Relaxed point defects in ZnTe (F-43m)

Each is one defect in a periodic cell, named by the atoms that it adds and removes. Nearby atoms may have rearranged, and its site needn't be the most stable one. Unless it was free, the lattice is the bulk crystal's, which may come from another functional.

As in place of one Te atom (AsTe63Zn64, charge -1), relaxed in r2SCAN:
128
Lattice="-12.2302 0 12.2302 0 12.2302 12.2302 -12.2302 12.2302 0" pbc="T T T"
Zn -6.109 3.056 3.054
Zn -9.176 6.123 3.055
Zn -12.233 9.197 3.06
Zn -15.261 12.226 3.059
Te -4.581 4.586 4.588
Te -7.643 7.649 4.587
Te -10.69 10.724 4.556
Te -13.734 13.767 4.56
Zn -9.177 3.056 6.121
Zn -12.235 6.118 6.12
Zn -6.118 6.116 6.112
Zn -9.191 9.195 6.098
Zn -18.343 12.227 6.118
Zn -12.233 12.226 6.086
Zn -15.269 15.273 6.099
Te -7.642 4.586 7.65
Te -10.697 7.641 7.644
Te -4.586 7.643 7.644
Te -13.757 10.7 7.641
Te -7.641 10.698 7.638
Te -16.817 13.761 7.644
Te -10.704 13.753 7.638
Te -13.76 16.818 7.639
Zn -12.229 3.057 9.201
Zn -9.19 6.1 9.193
Zn -12.233 9.169 9.17
Zn -6.118 9.179 9.175
Zn -21.401 12.227 9.201
Zn -15.291 12.227 9.169
Zn -9.176 12.232 9.162
Zn -18.363 15.272 9.194
Zn -12.23 15.286 9.162
Zn -15.285 18.344 9.175
Te -10.686 4.554 10.73
Te -13.756 7.635 10.705
Te -7.64 7.637 10.7
Te -16.82 10.7 10.704
Te -10.703 10.698 10.7
Te -4.58 10.697 10.7
Te -19.901 13.767 10.728
Te -13.76 13.756 10.7
Te -7.644 13.757 10.698
Te -16.821 16.818 10.7
Te -10.701 16.815 10.698
Te -13.761 19.878 10.7
Zn -15.261 3.058 12.23
Zn -18.341 6.118 12.225
Zn -12.232 6.085 12.229
Zn -21.401 9.198 12.228
Zn -15.29 9.169 12.227
Zn -9.176 9.165 12.23
Zn -18.374 12.226 12.227
Zn -12.233 12.229 12.228
Zn -6.109 12.233 12.23
Zn -15.298 15.286 12.231
Zn -9.171 15.292 12.229
Zn -18.365 18.328 12.247
Zn -12.23 18.353 12.23
Zn -15.269 21.424 12.248
Zn -24.317 12.373 12.373
Zn -21.548 15.144 12.378
Te -19.901 16.786 13.746
Te -13.73 22.954 13.747
Te -13.732 4.553 13.774
Te -16.817 7.641 13.764
Te -10.702 7.635 13.758
Te -19.903 10.724 13.77
Te -13.76 10.698 13.758
Te -7.643 10.696 13.76
As -22.934 13.755 13.759
Te -16.821 13.753 13.757
Te -10.701 13.756 13.759
Te -4.585 13.752 13.761
Te -13.762 16.815 13.76
Te -7.642 16.817 13.757
Te -16.817 19.871 13.754
Te -10.702 19.871 13.758
Zn -21.545 12.375 15.145
Zn -24.317 15.143 15.145
Zn -15.269 6.1 15.271
Zn -18.363 9.196 15.269
Zn -12.23 9.165 15.284
Zn -15.297 12.231 15.285
Zn -9.171 12.229 15.29
Zn -18.376 15.287 15.288
Zn -12.232 15.291 15.29
Zn -21.404 18.314 15.287
Zn -15.294 18.349 15.292
Zn -18.343 21.398 15.292
Te -13.761 7.637 16.82
Te -16.822 10.698 16.82
Te -10.701 10.696 16.817
Te -19.902 13.743 16.789
Te -13.762 13.757 16.817
Te -7.642 13.755 16.819
Te -22.946 16.785 16.79
Te -16.822 16.806 16.812
Te -10.703 16.816 16.819
Te -19.88 19.863 16.812
Te -13.755 19.872 16.813
Te -16.815 22.932 16.813
Zn -15.286 9.178 18.342
Zn -18.365 12.25 18.325
Zn -21.403 15.288 18.314
Zn -24.443 18.328 18.325
Zn -18.348 18.341 18.343
Zn -21.399 21.398 18.348
Zn -15.288 21.403 18.342
Zn -12.23 12.233 18.351
Zn -15.292 15.291 18.35
Te -13.761 10.698 19.88
Te -16.817 13.748 19.874
Te -10.7 13.752 19.876
Te -19.879 16.806 19.869
Te -13.754 16.807 19.878
Te -22.937 19.871 19.874
Te -16.817 19.869 19.874
Te -19.878 22.932 19.877
Zn -15.268 12.25 21.422
Zn -18.341 15.291 21.398
Zn -21.399 18.349 21.397
Zn -15.287 18.341 21.404
Zn -24.443 21.423 21.421
Zn -18.349 21.403 21.403
Te -16.813 16.808 22.936
Te -19.878 19.873 22.936
Te -13.731 13.742 22.96
Te -22.944 22.953 22.96
